Relaxed structures: Pm-3m HoRh(110) on Fm-3m CaS(100)

6 cells of HoRh(110) on 6 of CaS(100), with [1-12] along [011]; the film is strained by +3.2% and −2.7% in the plane and +0.0% along its normal. The learned potential PET-MAD placed the film on the substrate, for up to three pairs of terminations. DFT then relaxed up to 6 Å on each side of the interface, with the rest of the substrate held and the rest of the film rigid, and the same atoms of each slab alone.

The interface (42 Ca, 30 Ho, 30 Rh and 42 S atoms), relaxed in r2SCAN+rVV10:
144
Lattice="8.0386 0 0 0 12.0579 0 0 0 43.2" pbc="T T F"
S 2.013 2.008 6.829
S 6.032 2.008 6.829
S 2.013 6.027 6.829
S 6.032 6.027 6.829
S 2.013 10.046 6.829
S 6.032 10.046 6.829
Ca 0.003 4.017 6.91
Ca 4.023 4.017 6.91
Ca 0.003 8.036 6.91
Ca 4.023 8.036 6.91
Ca 0.003 12.055 6.91
Ca 4.023 12.055 6.91
S 0 -0.001 9.703
S 4.02 -0.001 9.703
Ca 2.012 2.009 9.669
Ca 6.031 2.009 9.669
S 0 4.019 9.703
S 4.02 4.019 9.703
Ca 2.012 6.028 9.669
Ca 6.031 6.028 9.669
S 0 8.038 9.703
S 4.02 8.038 9.703
Ca 2.012 10.047 9.669
Ca 6.031 10.047 9.669
Ca 0 0 12.526
Ca 4.019 0 12.526
S 2.01 2.01 12.526
S 6.029 2.01 12.526
Ca 0 4.019 12.526
Ca 4.019 4.019 12.526
S 2.01 6.029 12.526
S 6.029 6.029 12.526
Ca 0 8.039 12.526
Ca 4.019 8.039 12.526
S 2.01 10.048 12.526
S 6.029 10.048 12.526
S 0 0 15.368
S 4.019 0 15.368
Ca 2.01 2.01 15.368
Ca 6.029 2.01 15.368
S 0 4.019 15.368
S 4.019 4.019 15.368
Ca 2.01 6.029 15.368
Ca 6.029 6.029 15.368
S 0 8.039 15.368
S 4.019 8.039 15.368
Ca 2.01 10.048 15.368
Ca 6.029 10.048 15.368
Ca 0 0 18.21
Ca 4.019 0 18.21
S 2.01 2.01 18.21
S 6.029 2.01 18.21
Ca 0 4.019 18.21
Ca 4.019 4.019 18.21
S 2.01 6.029 18.21
S 6.029 6.029 18.21
Ca 0 8.039 18.21
Ca 4.019 8.039 18.21
S 2.01 10.048 18.21
S 6.029 10.048 18.21
Ca 6.025 2.015 20.995
S 0.001 4.02 21.027
S 4.022 4.018 21.009
Ca 2.02 6.021 20.997
S 4.01 8.096 21.031
S 4.034 11.999 21.029
Ca 2.034 2.001 21.101
Ca 6.007 6.037 21.101
S 0.003 8.039 21.102
Ca 6.077 10.032 21.071
Ca 1.967 10.064 21.072
S 0.001 12.055 21.1
S 5.989 2.057 23.729
S 2.064 5.972 23.733
Ca 8.037 4.021 23.766
Ca 3.895 8.087 23.771
Ca 4.153 12.01 23.765
Ca 4.025 4.012 23.871
Ca 7.995 0.181 24.015
S 2.13 1.962 23.998
S 5.914 6.075 24.009
Ca 0.06 7.85 24.011
S 6.085 9.962 24.313
S 1.968 10.129 24.302
Ho 5.45 1.988 26.494
Ho 2.625 6.032 26.496
Ho 2.589 0.02 26.602
Rh 2.615 2.924 26.569
Rh 5.486 5.075 26.564
Ho 5.487 7.985 26.598
Rh 2.789 8.908 26.605
Rh 5.283 11.164 26.598
Ho 0.017 10.037 26.663
Rh 0.009 0.989 26.881
Rh 0.03 7.02 26.877
Ho 0.028 3.997 26.952
Rh 4.046 0.978 28.916
Ho 4.04 4.008 28.893
Rh 4.034 7.033 28.916
Ho 4.041 10.033 28.936
Rh 6.684 2.994 29.035
Rh 1.397 5.021 29.036
Ho 1.386 8.03 29.014
Rh 6.718 9.044 28.973
Rh 1.361 11.024 28.974
Ho 6.692 12.041 29.014
Ho 1.401 1.961 29.075
Ho 6.682 6.048 29.071
Rh 0.021 0.991 31.374
Ho 5.38 1.996 31.374
Rh 2.701 3.001 31.374
Ho 0.021 4.006 31.374
Rh 5.38 5.01 31.374
Ho 2.701 6.015 31.374
Rh 0.021 7.02 31.374
Ho 5.38 8.025 31.374
Rh 2.701 9.03 31.374
Ho 0.021 10.035 31.374
Rh 5.38 11.039 31.374
Ho 2.701 12.044 31.374
Ho 1.364 1.996 33.786
Ho 4.043 4.005 33.786
Ho 6.723 6.015 33.786
Ho 1.364 8.025 33.786
Ho 4.043 10.034 33.786
Ho 6.723 12.044 33.786
Rh 4.042 0.988 33.873
Rh 6.722 2.998 33.873
Rh 1.362 5.008 33.873
Rh 4.042 7.017 33.873
Rh 6.722 9.027 33.873
Rh 1.362 11.036 33.873
Rh 0.026 0.989 36.014
Rh 2.705 2.999 36.014
Rh 5.385 5.008 36.014
Rh 0.026 7.018 36.014
Rh 2.705 9.028 36.014
Rh 5.385 11.037 36.014
Ho 5.383 1.995 36.262
Ho 0.024 4.005 36.262
Ho 2.703 6.015 36.262
Ho 5.383 8.024 36.262
Ho 0.024 10.034 36.262
Ho 2.703 12.044 36.262

The strained slab of Pm-3m HoRh(110) alone (30 Ho and 30 Rh atoms), relaxed in r2SCAN+rVV10:
60
Lattice="8.0386 0 0 0 12.0579 0 0 0 23.04" pbc="T T F"
Ho 5.386 2 6.728
Ho 0.027 4.01 6.728
Ho 2.706 6.019 6.728
Ho 5.386 8.029 6.728
Ho 0.027 10.039 6.728
Ho 2.706 12.048 6.728
Rh 0.027 0.994 6.971
Rh 2.706 3.004 6.971
Rh 5.386 5.014 6.971
Rh 0.027 7.023 6.971
Rh 2.706 9.033 6.971
Rh 5.386 11.043 6.971
Rh 4.045 0.995 9.095
Ho 1.366 2 9.148
Rh 6.725 3.004 9.095
Ho 4.046 4.009 9.148
Rh 1.366 5.014 9.095
Ho 6.725 6.019 9.148
Rh 4.045 7.024 9.095
Ho 1.366 8.029 9.148
Rh 6.725 9.033 9.095
Ho 4.046 10.038 9.148
Rh 1.366 11.043 9.095
Ho 6.725 12.048 9.148
Rh 0.026 0.995 11.518
Ho 5.385 1.999 11.518
Rh 2.706 3.004 11.518
Ho 0.026 4.009 11.518
Rh 5.385 5.014 11.518
Ho 2.706 6.019 11.518
Rh 0.026 7.024 11.518
Ho 5.385 8.028 11.518
Rh 2.706 9.033 11.518
Ho 0.026 10.038 11.518
Rh 5.385 11.043 11.518
Ho 2.706 12.048 11.518
Ho 1.369 1.999 13.93
Ho 4.049 4.009 13.93
Ho 6.728 6.019 13.93
Ho 1.369 8.028 13.93
Ho 4.049 10.038 13.93
Ho 6.728 12.047 13.93
Rh 4.047 0.992 14.017
Rh 6.727 3.001 14.017
Rh 1.368 5.011 14.017
Rh 4.047 7.021 14.017
Rh 6.727 9.03 14.017
Rh 1.368 11.04 14.017
Rh 0.031 0.993 16.158
Rh 2.711 3.002 16.158
Rh 5.39 5.012 16.158
Rh 0.031 7.021 16.158
Rh 2.711 9.031 16.158
Rh 5.39 11.041 16.158
Ho 5.388 1.999 16.406
Ho 0.029 4.009 16.406
Ho 2.708 6.018 16.406
Ho 5.388 8.028 16.406
Ho 0.029 10.038 16.406
Ho 2.708 12.047 16.406
